Relaxed surfaces of InAl4 (P-3)

Miller indices refer to the conventional cell with roughly a = 5.7 Å, c = 19.7 Å. A slab's termination, or an adsorbate's site, needn't be the most stable one. Unless it was free, the lattice is the bulk crystal's, which may come from another functional.

A (0001) slab with O added as an adsorbate (Al24In6O), relaxed in r2SCAN with the first 23 atoms held:
31
Lattice="5.6443 0 0 -2.8221 4.8881 0 0 0 31.3521" pbc="T T F"
In 1.883 0.056 5.884
In 4.654 1.603 5.884
In 1.929 3.229 5.884
Al 0.02 1.632 8.639
Al 2.822 1.629 8.551
Al -1.419 4.055 8.639
Al 1.399 4.089 8.639
Al 0 0 10.964
Al 2.814 0.006 10.959
Al 1.42 2.448 10.959
Al 4.232 2.434 10.959
Al 1.411 0.815 13.265
Al 4.233 0.814 13.265
Al 0 3.259 13.258
Al 2.823 3.259 13.265
Al -0.001 1.629 15.587
Al 2.822 1.629 15.594
Al -1.411 4.074 15.587
Al 1.412 4.073 15.587
Al 0 0 17.888
Al 1.402 2.44 17.893
Al -1.41 2.454 17.893
Al 0.008 4.882 17.893
Al 1.41 0.821 20.226
Al 4.229 0.811 20.226
Al 2.828 3.257 20.226
Al 0 3.259 20.253
In 0.999 1.735 23.042
In -1.819 3.156 23.042
In 0.82 4.886 23.042
O 0 0 23.764
